Relaxed structures from a DFT study of Au on Ta's site at the coherent twin boundary on (112) in Ta (Im-3m)

They can include metastable forms and reference structures, such as a clean host or a free molecule. Learned potentials proposed many of the starting structures, and made any amorphous part.

A guest at one site (AuTa155), relaxed in r2SCAN with the slip held:
156
Lattice="0 -9.348 0 8.5867 4.674 0 0 0 35.1495" pbc="T T T"
Ta 0.495 -7.011 0.66
Ta 3.355 -7.011 0.661
Ta 0.496 -2.337 0.66
Ta 3.356 -2.337 0.66
Ta 6.216 -2.337 0.661
Ta 6.219 2.337 0.663
Ta 2.407 -4.676 2.011
Ta 5.272 -4.676 2.013
Ta 8.134 -4.674 2.006
Ta 2.407 0.002 2.011
Ta 5.272 0.002 2.013
Ta 8.134 0 2.006
Ta 1.448 -7.011 3.364
Ta 1.456 -2.337 3.355
Ta 4.314 -2.337 3.362
Ta 7.173 -2.337 3.356
Ta 4.321 2.337 3.35
Ta 7.18 2.337 3.361
Ta 0.495 -4.676 4.716
Ta 3.356 -4.684 4.722
Ta 6.222 -4.676 4.715
Ta 0.495 0.002 4.716
Ta 3.356 0.01 4.722
Ta 6.222 0.002 4.715
Ta 2.402 -2.337 6.044
Ta 8.11 -2.337 6.025
Ta 2.418 -7.011 6.059
Ta 5.266 -2.337 6.067
Ta 5.236 2.337 6.06
Ta 8.125 2.337 6.074
Ta 1.443 -4.647 7.344
Ta 1.443 -0.027 7.344
Ta 4.291 -4.683 7.384
Ta 7.16 -4.695 7.358
Ta 4.291 0.009 7.384
Ta 7.16 0.021 7.358
Au 0.589 -7.011 8.706
Ta 3.482 -7.011 8.802
Ta 0.595 -2.337 8.784
Ta 3.436 -2.337 8.76
Ta 6.288 -2.337 8.757
Ta 6.33 2.337 8.779
Ta 2.02 -4.686 10.116
Ta 4.879 -4.671 10.121
Ta 7.724 -4.67 10.114
Ta 2.02 0.012 10.116
Ta 4.879 -0.003 10.121
Ta 7.724 -0.004 10.114
Ta 0.011 -7.011 11.509
Ta 0 -2.337 11.514
Ta 2.86 -2.337 11.509
Ta 5.746 -2.337 11.503
Ta 5.725 2.337 11.528
Ta 2.887 -7.011 11.553
Ta 0.951 -4.682 12.802
Ta 3.819 -4.669 12.821
Ta 6.689 -4.668 12.827
Ta 0.951 0.008 12.802
Ta 3.819 -0.005 12.821
Ta 6.689 -0.006 12.827
Ta 1.919 -7.011 14.171
Ta 1.927 -2.337 14.167
Ta 4.789 -2.337 14.178
Ta 7.654 -2.337 14.185
Ta 4.794 2.337 14.185
Ta 7.652 2.337 14.175
Ta 0.024 -4.675 15.524
Ta 2.886 -4.672 15.523
Ta 5.749 -4.673 15.529
Ta 0.024 0.001 15.524
Ta 2.886 -0.002 15.523
Ta 5.749 -0.001 15.529
Ta 0.977 -7.011 16.872
Ta 3.841 -7.011 16.874
Ta 0.977 -2.337 16.872
Ta 3.835 -2.337 16.876
Ta 6.698 -2.337 16.881
Ta 6.703 2.337 16.873
Ta 1.928 -4.674 18.223
Ta 4.79 -4.673 18.229
Ta 7.652 -4.674 18.229
Ta 1.928 0 18.223
Ta 4.79 -0.001 18.229
Ta 7.652 0 18.229
Ta 0.016 -7.011 19.576
Ta 2.879 -7.011 19.573
Ta 0.014 -2.337 19.576
Ta 2.876 -2.337 19.577
Ta 5.74 -2.337 19.577
Ta 5.74 2.337 19.577
Ta 0.968 -4.674 20.925
Ta 3.831 -4.675 20.927
Ta 6.693 -4.674 20.927
Ta 0.968 0 20.925
Ta 3.831 0.001 20.927
Ta 6.693 0 20.927
Ta 1.928 -7.011 22.274
Ta 1.927 -2.337 22.277
Ta 4.79 -2.337 22.277
Ta 7.653 -2.337 22.277
Ta 4.789 2.337 22.278
Ta 7.652 2.337 22.279
Ta 0.031 -4.674 23.631
Ta 2.894 -4.674 23.631
Ta 5.755 -4.674 23.633
Ta 0.031 0 23.631
Ta 2.894 0 23.631
Ta 5.755 0 23.633
Ta 0.982 -7.011 24.94
Ta 3.844 -7.011 24.939
Ta 0.982 -2.337 24.939
Ta 3.845 -2.337 24.939
Ta 6.706 -2.337 24.94
Ta 6.707 2.337 24.94
Ta 1.837 -4.675 26.342
Ta 4.699 -4.674 26.343
Ta 7.562 -4.674 26.342
Ta 1.837 0.001 26.342
Ta 4.699 0 26.343
Ta 7.562 0 26.342
Ta 0.404 -7.011 27.691
Ta 3.266 -7.011 27.691
Ta 0.405 -2.337 27.692
Ta 3.267 -2.337 27.692
Ta 6.129 -2.337 27.691
Ta 6.128 2.337 27.692
Ta 2.41 -4.674 29.094
Ta 5.272 -4.674 29.096
Ta 8.135 -4.674 29.095
Ta 2.41 0 29.094
Ta 5.272 0 29.096
Ta 8.135 0 29.095
Ta 1.46 -7.011 30.402
Ta 1.46 -2.337 30.403
Ta 4.323 -2.337 30.404
Ta 7.185 -2.337 30.402
Ta 4.322 2.337 30.402
Ta 7.184 2.337 30.401
Ta 0.495 -4.674 31.757
Ta 3.358 -4.674 31.758
Ta 6.22 -4.674 31.758
Ta 0.495 0 31.757
Ta 3.358 0 31.758
Ta 6.22 0 31.758
Ta 2.4 -7.011 33.109
Ta 2.4 -2.337 33.108
Ta 5.261 -2.337 33.11
Ta 8.124 -2.337 33.107
Ta 5.262 2.337 33.108
Ta 8.123 2.337 33.106
Ta 1.445 -4.674 34.458
Ta 4.307 -4.674 34.458
Ta 7.168 -4.674 34.457
Ta 1.445 0 34.458
Ta 4.307 0 34.458
Ta 7.168 0 34.457

A guest at one site (AuTa155), relaxed in r2SCAN with the slip held:
156
Lattice="0 -9.348 0 8.5867 4.674 0 0 0 35.1495" pbc="T T T"
Ta 0.494 -7.007 0.648
Ta 0.494 -2.341 0.648
Ta 3.354 -7.009 0.655
Ta 3.354 -2.339 0.655
Ta 6.218 -2.333 0.663
Ta 6.218 2.333 0.663
Ta 2.409 -4.674 1.996
Ta 5.263 -4.674 2.01
Ta 8.123 -4.674 1.985
Ta 2.404 0 2.015
Ta 5.277 0 2
Ta 8.132 0 2.013
Ta 1.453 -7.006 3.355
Ta 1.453 -2.342 3.355
Ta 4.314 -2.329 3.368
Ta 7.186 -2.343 3.37
Ta 4.314 2.329 3.368
Ta 7.186 2.343 3.37
Ta 0.489 0 4.618
Ta 0.502 -4.674 4.717
Ta 3.377 -4.674 4.695
Ta 6.246 -4.674 4.722
Ta 3.368 0 4.686
Ta 6.195 0 4.705
Ta 2.42 -6.968 6.024
Ta 2.42 -2.379 6.024
Ta 8.123 -2.331 6.042
Ta 8.123 2.331 6.042
Ta 5.265 -2.342 6.069
Ta 5.265 2.342 6.069
Au 1.472 0 7.301
Ta 1.442 -4.674 7.369
Ta 4.299 -4.674 7.366
Ta 7.168 -4.674 7.388
Ta 4.341 0 7.369
Ta 7.183 0 7.362
Ta 0.571 -6.99 8.764
Ta 3.446 -7.008 8.777
Ta 0.571 -2.358 8.764
Ta 3.446 -2.34 8.777
Ta 6.315 -2.342 8.768
Ta 6.315 2.342 8.768
Ta 2.014 -4.674 10.113
Ta 4.867 -4.674 10.129
Ta 1.981 0 10.134
Ta 4.874 0 10.093
Ta 7.762 0 10.11
Ta 7.675 -4.674 10.171
Ta 0.003 -7.017 11.509
Ta 2.858 -7.028 11.51
Ta 0.003 -2.331 11.509
Ta 2.858 -2.32 11.51
Ta 5.72 -2.338 11.521
Ta 5.72 2.338 11.521
Ta 0.951 -4.674 12.824
Ta 3.809 -4.674 12.83
Ta 6.669 -4.674 12.844
Ta 0.963 0 12.82
Ta 3.831 0 12.808
Ta 6.689 0 12.827
Ta 1.93 -7.011 14.177
Ta 1.93 -2.337 14.177
Ta 4.788 -2.335 14.182
Ta 7.653 -2.334 14.179
Ta 4.788 2.335 14.182
Ta 7.653 2.334 14.179
Ta 0.022 -4.674 15.534
Ta 2.886 -4.674 15.536
Ta 5.75 -4.674 15.531
Ta 0.028 0 15.525
Ta 2.89 0 15.529
Ta 5.748 0 15.531
Ta 0.98 -7.012 16.878
Ta 3.841 -7.012 16.882
Ta 0.98 -2.336 16.878
Ta 3.841 -2.336 16.882
Ta 6.705 -2.337 16.882
Ta 6.705 2.337 16.882
Ta 1.931 -4.674 18.227
Ta 4.795 -4.674 18.229
Ta 7.656 -4.674 18.231
Ta 1.931 0 18.227
Ta 4.792 0 18.232
Ta 7.654 0 18.233
Ta 0.018 -7.011 19.58
Ta 2.88 -7.011 19.58
Ta 0.018 -2.337 19.58
Ta 2.88 -2.337 19.58
Ta 5.744 -2.336 19.58
Ta 5.744 2.336 19.58
Ta 0.973 -4.674 20.929
Ta 3.835 -4.674 20.93
Ta 6.697 -4.674 20.929
Ta 0.972 0 20.929
Ta 3.835 0 20.931
Ta 6.698 0 20.931
Ta 1.931 -7.011 22.278
Ta 1.931 -2.337 22.278
Ta 4.793 -2.337 22.28
Ta 7.656 -2.337 22.28
Ta 4.793 2.337 22.28
Ta 7.656 2.337 22.28
Ta 0.034 -4.674 23.633
Ta 2.895 -4.674 23.633
Ta 5.758 -4.674 23.634
Ta 0.034 0 23.634
Ta 2.896 0 23.633
Ta 5.758 0 23.635
Ta 0.984 -7.011 24.941
Ta 3.847 -7.011 24.941
Ta 0.984 -2.337 24.941
Ta 3.847 -2.337 24.941
Ta 6.709 -2.338 24.942
Ta 6.709 2.338 24.942
Ta 1.837 -4.674 26.344
Ta 4.7 -4.674 26.345
Ta 7.563 -4.674 26.345
Ta 1.837 0 26.341
Ta 4.699 0 26.345
Ta 7.56 0 26.343
Ta 0.402 -7.011 27.692
Ta 3.264 -7.011 27.691
Ta 0.402 -2.337 27.692
Ta 3.264 -2.337 27.691
Ta 6.126 -2.338 27.693
Ta 6.126 2.338 27.693
Ta 2.407 -4.674 29.095
Ta 5.27 -4.674 29.097
Ta 8.13 -4.674 29.096
Ta 2.407 0 29.093
Ta 5.269 0 29.096
Ta 8.132 0 29.094
Ta 1.456 -7.01 30.401
Ta 1.456 -2.337 30.401
Ta 4.319 -2.336 30.403
Ta 7.181 -2.337 30.404
Ta 4.319 2.336 30.403
Ta 7.181 2.337 30.404
Ta 0.49 -4.674 31.755
Ta 3.355 -4.674 31.756
Ta 6.216 -4.674 31.761
Ta 0.493 0 31.753
Ta 3.355 0 31.758
Ta 6.215 0 31.757
Ta 2.392 -7.01 33.102
Ta 2.392 -2.338 33.102
Ta 5.255 -2.336 33.107
Ta 8.117 -2.338 33.105
Ta 5.255 2.336 33.107
Ta 8.117 2.338 33.105
Ta 1.443 -4.674 34.454
Ta 4.304 -4.674 34.455
Ta 7.163 -4.674 34.461
Ta 1.442 0 34.455
Ta 4.303 0 34.464
Ta 7.163 0 34.461

A guest at one site (AuTa155), relaxed in r2SCAN with the slip held:
156
Lattice="0 -9.348 0 8.5867 4.674 0 0 0 35.1495" pbc="T T T"
Ta 6.225 2.337 0.647
Ta 0.494 -7.011 0.652
Ta 3.355 -7.011 0.668
Ta 0.497 -2.337 0.662
Ta 3.36 -2.337 0.658
Ta 6.217 -2.337 0.666
Ta 2.404 -4.673 2.017
Ta 5.264 -4.685 2.02
Ta 8.135 -4.669 2.013
Ta 2.404 -0.001 2.017
Ta 5.264 0.011 2.02
Ta 8.135 -0.005 2.013
Ta 1.443 -7.011 3.316
Ta 4.319 -2.337 3.348
Ta 4.319 2.337 3.343
Ta 7.146 2.337 3.342
Ta 1.444 -2.337 3.369
Ta 7.191 -2.337 3.369
Ta 0.485 -4.665 4.692
Ta 6.221 -4.675 4.712
Ta 3.375 -4.642 4.688
Ta 0.485 -0.009 4.692
Ta 3.375 -0.032 4.688
Ta 6.221 0.001 4.712
Ta 8.125 2.337 6.048
Au 2.4 -7.011 6.052
Ta 2.394 -2.337 6.055
Ta 5.243 -2.337 6.059
Ta 8.079 -2.337 6.054
Ta 5.288 2.337 6.052
Ta 4.295 -4.68 7.376
Ta 7.161 -4.674 7.362
Ta 1.419 -4.633 7.366
Ta 1.419 -0.041 7.366
Ta 4.295 0.006 7.376
Ta 7.161 0 7.362
Ta 0.581 -7.011 8.765
Ta 3.449 -7.011 8.808
Ta 0.57 -2.337 8.78
Ta 3.447 -2.337 8.755
Ta 6.347 -2.337 8.77
Ta 6.283 2.337 8.751
Ta 2.029 -4.683 10.101
Ta 4.889 -4.667 10.099
Ta 7.753 -4.679 10.11
Ta 2.029 0.009 10.101
Ta 4.889 -0.007 10.099
Ta 7.753 0.005 10.11
Ta 0.018 -7.011 11.505
Ta 2.88 -7.011 11.527
Ta 0.014 -2.337 11.528
Ta 2.875 -2.337 11.511
Ta 5.74 -2.337 11.514
Ta 5.737 2.337 11.512
Ta 0.969 -4.675 12.825
Ta 3.833 -4.672 12.822
Ta 6.691 -4.672 12.825
Ta 0.969 0.001 12.825
Ta 3.833 -0.002 12.822
Ta 6.691 -0.002 12.825
Ta 1.933 -7.011 14.175
Ta 1.931 -2.337 14.178
Ta 4.794 -2.337 14.178
Ta 7.657 -2.337 14.177
Ta 4.794 2.337 14.178
Ta 7.653 2.337 14.177
Ta 0.023 -4.674 15.529
Ta 2.886 -4.673 15.528
Ta 5.748 -4.672 15.529
Ta 0.023 0 15.529
Ta 2.886 -0.001 15.528
Ta 5.748 -0.002 15.529
Ta 0.976 -7.011 16.877
Ta 3.837 -7.011 16.878
Ta 0.977 -2.337 16.878
Ta 3.838 -2.337 16.876
Ta 6.703 -2.337 16.878
Ta 6.7 2.337 16.877
Ta 1.924 -4.674 18.227
Ta 4.786 -4.674 18.227
Ta 7.649 -4.674 18.228
Ta 1.924 0 18.227
Ta 4.786 0 18.227
Ta 7.649 0 18.228
Ta 0.008 -7.011 19.578
Ta 2.87 -7.011 19.579
Ta 0.01 -2.337 19.579
Ta 2.871 -2.337 19.579
Ta 5.733 -2.337 19.579
Ta 5.733 2.337 19.579
Ta 0.963 -4.674 20.928
Ta 3.825 -4.674 20.929
Ta 6.687 -4.674 20.929
Ta 0.963 0 20.928
Ta 3.825 0 20.929
Ta 6.687 0 20.929
Ta 1.922 -7.011 22.278
Ta 1.922 -2.337 22.278
Ta 4.784 -2.337 22.278
Ta 7.647 -2.337 22.279
Ta 4.784 2.337 22.278
Ta 7.646 2.337 22.278
Ta 0.025 -4.674 23.633
Ta 2.887 -4.674 23.633
Ta 5.75 -4.674 23.633
Ta 0.025 0 23.633
Ta 2.887 0 23.633
Ta 5.75 0 23.633
Ta 0.976 -7.011 24.94
Ta 3.838 -7.011 24.941
Ta 0.977 -2.337 24.941
Ta 3.84 -2.337 24.941
Ta 6.701 -2.337 24.941
Ta 6.701 2.337 24.941
Ta 1.833 -4.674 26.344
Ta 4.696 -4.674 26.345
Ta 7.559 -4.674 26.344
Ta 1.833 0 26.344
Ta 4.696 0 26.345
Ta 7.559 0 26.344
Ta 0.406 -7.011 27.693
Ta 3.268 -7.011 27.695
Ta 0.406 -2.337 27.693
Ta 3.268 -2.337 27.693
Ta 6.13 -2.337 27.693
Ta 6.131 2.337 27.693
Ta 2.415 -4.674 29.096
Ta 5.277 -4.675 29.096
Ta 8.139 -4.674 29.097
Ta 2.415 0 29.096
Ta 5.277 0.001 29.096
Ta 8.139 0 29.097
Ta 1.465 -7.011 30.403
Ta 1.465 -2.337 30.403
Ta 4.328 -2.337 30.404
Ta 7.19 -2.337 30.405
Ta 4.328 2.337 30.405
Ta 7.19 2.337 30.403
Ta 0.5 -4.675 31.756
Ta 3.363 -4.674 31.758
Ta 6.224 -4.674 31.757
Ta 0.5 0.001 31.756
Ta 3.363 0 31.758
Ta 6.224 0 31.757
Ta 2.402 -7.011 33.111
Ta 2.406 -2.337 33.11
Ta 5.264 -2.337 33.107
Ta 8.124 -2.337 33.108
Ta 5.264 2.337 33.11
Ta 8.126 2.337 33.109
Ta 1.447 -4.673 34.458
Ta 4.308 -4.673 34.458
Ta 7.172 -4.675 34.461
Ta 1.447 -0.001 34.458
Ta 4.308 -0.001 34.458
Ta 7.172 0.001 34.461

A guest at one site (AuTa155), relaxed in r2SCAN with the slip held:
156
Lattice="0 -9.348 0 8.5867 4.674 0 0 0 35.1495" pbc="T T T"
Ta 0.484 -7.003 0.649
Ta 3.371 -6.98 0.639
Ta 3.371 -2.368 0.639
Ta 0.484 -2.345 0.649
Ta 6.218 -2.338 0.666
Ta 6.218 2.338 0.666
Ta 2.407 -4.674 2.005
Ta 5.255 -4.674 2.007
Ta 8.091 -4.674 2.005
Au 2.405 0 2
Ta 5.311 0 1.999
Ta 8.147 0 2.003
Ta 7.181 -2.337 3.345
Ta 7.181 2.337 3.345
Ta 1.438 -6.981 3.369
Ta 1.438 -2.367 3.369
Ta 4.326 -2.344 3.36
Ta 4.326 2.344 3.36
Ta 0.492 -4.674 4.707
Ta 3.365 -4.674 4.69
Ta 6.248 -4.674 4.709
Ta 0.493 0 4.711
Ta 3.376 0 4.734
Ta 6.211 0 4.688
Ta 2.402 -7.014 6.04
Ta 2.402 -2.334 6.04
Ta 5.257 -2.336 6.041
Ta 8.126 -2.346 6.043
Ta 5.257 2.336 6.041
Ta 8.126 2.346 6.043
Ta 1.451 0 7.346
Ta 1.443 -4.674 7.363
Ta 4.306 -4.674 7.354
Ta 7.162 -4.674 7.369
Ta 4.31 0 7.367
Ta 7.173 0 7.354
Ta 0.587 -7.013 8.76
Ta 3.447 -7.012 8.763
Ta 0.587 -2.335 8.76
Ta 3.447 -2.336 8.763
Ta 6.31 -2.338 8.759
Ta 6.31 2.338 8.759
Ta 2.019 -4.674 10.114
Ta 4.881 -4.674 10.107
Ta 7.742 -4.674 10.112
Ta 2.016 0 10.105
Ta 4.884 0 10.115
Ta 7.744 0 10.106
Ta 0.011 -7.01 11.514
Ta 2.874 -7.013 11.515
Ta 0.011 -2.338 11.514
Ta 2.874 -2.335 11.515
Ta 5.736 -2.339 11.516
Ta 5.736 2.339 11.516
Ta 0.962 -4.674 12.822
Ta 3.825 -4.674 12.822
Ta 6.687 -4.674 12.824
Ta 0.964 0 12.821
Ta 3.826 0 12.824
Ta 6.687 0 12.82
Ta 1.928 -7.011 14.177
Ta 1.928 -2.337 14.177
Ta 4.79 -2.337 14.178
Ta 7.652 -2.337 14.177
Ta 4.79 2.337 14.178
Ta 7.652 2.337 14.177
Ta 0.023 -4.674 15.527
Ta 2.885 -4.674 15.528
Ta 5.747 -4.674 15.528
Ta 0.023 0 15.527
Ta 2.885 0 15.529
Ta 5.748 0 15.528
Ta 0.977 -7.011 16.878
Ta 3.84 -7.011 16.878
Ta 0.977 -2.337 16.878
Ta 3.84 -2.337 16.878
Ta 6.702 -2.337 16.878
Ta 6.702 2.337 16.878
Ta 1.926 -4.674 18.229
Ta 4.788 -4.674 18.228
Ta 7.651 -4.674 18.229
Ta 1.926 0 18.229
Ta 4.788 0 18.229
Ta 7.65 0 18.228
Ta 0.013 -7.011 19.58
Ta 2.875 -7.011 19.58
Ta 0.013 -2.337 19.58
Ta 2.875 -2.337 19.58
Ta 5.737 -2.337 19.58
Ta 5.737 2.337 19.58
Ta 0.967 -4.674 20.93
Ta 3.83 -4.674 20.93
Ta 6.692 -4.674 20.93
Ta 0.967 0 20.93
Ta 3.83 0 20.93
Ta 6.692 0 20.929
Ta 1.926 -7.011 22.28
Ta 1.926 -2.337 22.28
Ta 4.788 -2.337 22.28
Ta 7.65 -2.337 22.28
Ta 4.788 2.337 22.28
Ta 7.65 2.337 22.28
Ta 0.029 -4.674 23.635
Ta 2.891 -4.674 23.636
Ta 5.753 -4.674 23.634
Ta 0.028 0 23.636
Ta 2.891 0 23.635
Ta 5.753 0 23.634
Ta 0.98 -7.011 24.944
Ta 3.843 -7.011 24.943
Ta 0.98 -2.337 24.944
Ta 3.843 -2.337 24.943
Ta 6.704 -2.337 24.943
Ta 6.704 2.337 24.943
Ta 1.833 -4.674 26.348
Ta 4.695 -4.674 26.346
Ta 7.558 -4.674 26.349
Ta 1.836 0 26.347
Ta 4.697 0 26.346
Ta 7.558 0 26.346
Ta 0.404 -7.012 27.695
Ta 3.264 -7.011 27.696
Ta 0.404 -2.336 27.695
Ta 3.264 -2.337 27.696
Ta 6.127 -2.337 27.694
Ta 6.127 2.337 27.694
Ta 2.411 -4.674 29.102
Ta 5.273 -4.674 29.097
Ta 8.134 -4.674 29.103
Ta 2.41 0 29.102
Ta 5.271 0 29.1
Ta 8.135 0 29.101
Ta 1.46 -7.01 30.407
Ta 1.46 -2.337 30.407
Ta 4.321 -2.338 30.407
Ta 7.185 -2.336 30.408
Ta 4.321 2.338 30.407
Ta 7.185 2.336 30.408
Ta 6.224 0 31.749
Ta 0.494 -4.674 31.765
Ta 3.357 -4.674 31.761
Ta 6.215 -4.674 31.764
Ta 0.492 0 31.757
Ta 3.355 0 31.77
Ta 2.393 -7.012 33.122
Ta 2.393 -2.336 33.122
Ta 5.255 -2.326 33.121
Ta 8.124 -2.34 33.118
Ta 5.255 2.326 33.121
Ta 8.124 2.34 33.118
Ta 1.431 0 34.421
Ta 4.314 0 34.447
Ta 1.438 -4.674 34.472
Ta 4.309 -4.674 34.45
Ta 7.181 -4.674 34.467
Ta 7.137 0 34.45

A guest at one site (AuTa155), relaxed in r2SCAN with the slip held:
156
Lattice="0 -9.348 0 8.5867 4.674 0 0 0 35.1495" pbc="T T T"
Au 0.495 -7.011 0.655
Ta 3.398 -7.011 0.654
Ta 0.495 -2.337 0.655
Ta 3.344 -2.337 0.656
Ta 6.18 -2.337 0.655
Ta 6.234 2.337 0.654
Ta 2.419 -4.664 2.007
Ta 5.272 -4.674 1.993
Ta 8.117 -4.706 2.02
Ta 2.419 -0.01 2.007
Ta 5.272 0 1.993
Ta 8.117 0.032 2.02
Ta 1.463 -2.337 3.338
Ta 4.306 2.337 3.342
Ta 1.467 -7.011 3.386
Ta 4.347 -2.337 3.359
Ta 7.174 -2.337 3.358
Ta 7.177 2.337 3.36
Ta 0.504 -4.676 4.687
Ta 3.36 -4.676 4.688
Ta 6.228 -4.664 4.688
Ta 0.504 0.002 4.687
Ta 3.36 0.002 4.688
Ta 6.228 -0.01 4.688
Ta 2.396 -2.337 6.047
Ta 8.123 -2.337 6.042
Ta 5.262 2.337 6.049
Ta 2.401 -7.011 6.056
Ta 5.253 -2.337 6.061
Ta 8.12 2.337 6.053
Ta 1.445 -4.673 7.361
Ta 4.308 -4.672 7.357
Ta 7.172 -4.673 7.358
Ta 1.445 -0.001 7.361
Ta 4.308 -0.002 7.357
Ta 7.172 -0.001 7.358
Ta 0.587 -7.011 8.759
Ta 3.451 -7.011 8.761
Ta 0.585 -2.337 8.759
Ta 3.449 -2.337 8.759
Ta 6.313 -2.337 8.761
Ta 6.313 2.337 8.764
Ta 2.018 -4.675 10.113
Ta 4.88 -4.674 10.112
Ta 7.743 -4.673 10.111
Ta 2.018 0.001 10.113
Ta 4.88 0 10.112
Ta 7.743 0 10.111
Ta 0.013 -7.011 11.514
Ta 2.874 -7.011 11.515
Ta 0.011 -2.337 11.513
Ta 2.874 -2.337 11.515
Ta 5.736 -2.337 11.515
Ta 5.736 2.337 11.513
Ta 0.961 -4.675 12.823
Ta 3.823 -4.673 12.822
Ta 6.686 -4.674 12.823
Ta 0.961 0.001 12.823
Ta 3.823 -0.001 12.822
Ta 6.686 0 12.823
Ta 1.927 -7.011 14.178
Ta 1.927 -2.337 14.178
Ta 4.789 -2.337 14.178
Ta 7.651 -2.337 14.177
Ta 4.789 2.337 14.177
Ta 7.651 2.337 14.178
Ta 0.022 -4.674 15.528
Ta 2.885 -4.674 15.529
Ta 5.747 -4.674 15.528
Ta 0.022 0 15.528
Ta 2.885 0 15.529
Ta 5.747 0 15.528
Ta 0.978 -7.011 16.878
Ta 3.84 -7.011 16.878
Ta 0.977 -2.337 16.878
Ta 3.84 -2.337 16.879
Ta 6.702 -2.337 16.878
Ta 6.702 2.337 16.877
Ta 1.926 -4.674 18.229
Ta 4.789 -4.674 18.229
Ta 7.651 -4.674 18.229
Ta 1.926 0 18.229
Ta 4.789 0 18.229
Ta 7.651 0 18.229
Ta 0.013 -7.011 19.581
Ta 2.875 -7.011 19.581
Ta 0.014 -2.337 19.58
Ta 2.876 -2.337 19.581
Ta 5.738 -2.337 19.58
Ta 5.738 2.337 19.58
Ta 0.968 -4.674 20.93
Ta 3.831 -4.674 20.931
Ta 6.693 -4.674 20.93
Ta 0.968 0 20.93
Ta 3.831 0 20.931
Ta 6.693 0 20.93
Ta 1.926 -7.011 22.281
Ta 1.926 -2.337 22.281
Ta 4.788 -2.337 22.281
Ta 7.651 -2.337 22.281
Ta 4.789 2.337 22.28
Ta 7.651 2.337 22.281
Ta 0.029 -4.675 23.636
Ta 2.892 -4.674 23.636
Ta 5.754 -4.675 23.637
Ta 0.029 0.001 23.636
Ta 2.892 0 23.636
Ta 5.754 0.001 23.637
Ta 0.978 -7.011 24.945
Ta 3.841 -7.011 24.944
Ta 0.979 -2.337 24.946
Ta 3.842 -2.337 24.946
Ta 6.703 -2.337 24.944
Ta 6.704 2.337 24.944
Ta 1.835 -4.674 26.348
Ta 4.697 -4.674 26.347
Ta 7.559 -4.673 26.345
Ta 1.835 0 26.348
Ta 4.697 0 26.347
Ta 7.559 -0.001 26.345
Ta 0.403 -7.011 27.7
Ta 3.265 -7.011 27.698
Ta 0.406 -2.337 27.699
Ta 3.264 -2.337 27.695
Ta 6.126 -2.337 27.697
Ta 6.129 2.337 27.7
Ta 2.405 -4.675 29.1
Ta 5.27 -4.676 29.102
Ta 8.132 -4.675 29.098
Ta 2.405 0.001 29.1
Ta 5.27 0.002 29.102
Ta 8.132 0.001 29.098
Ta 1.455 -7.011 30.417
Ta 1.457 -2.337 30.406
Ta 4.315 -2.337 30.41
Ta 7.176 -2.337 30.403
Ta 4.324 2.337 30.398
Ta 7.182 2.337 30.412
Ta 0.487 -4.676 31.772
Ta 3.35 -4.684 31.771
Ta 6.218 -4.672 31.77
Ta 0.487 0.002 31.772
Ta 3.35 0.01 31.771
Ta 6.218 -0.002 31.77
Ta 2.404 -7.011 33.101
Ta 2.4 -2.337 33.098
Ta 5.271 -2.337 33.117
Ta 8.111 -2.337 33.073
Ta 5.23 2.337 33.1
Ta 8.115 2.337 33.12
Ta 1.46 -4.642 34.438
Ta 1.46 -0.032 34.438
Ta 4.306 -4.674 34.466
Ta 7.158 -4.684 34.452
Ta 4.306 0 34.466
Ta 7.158 0.01 34.452
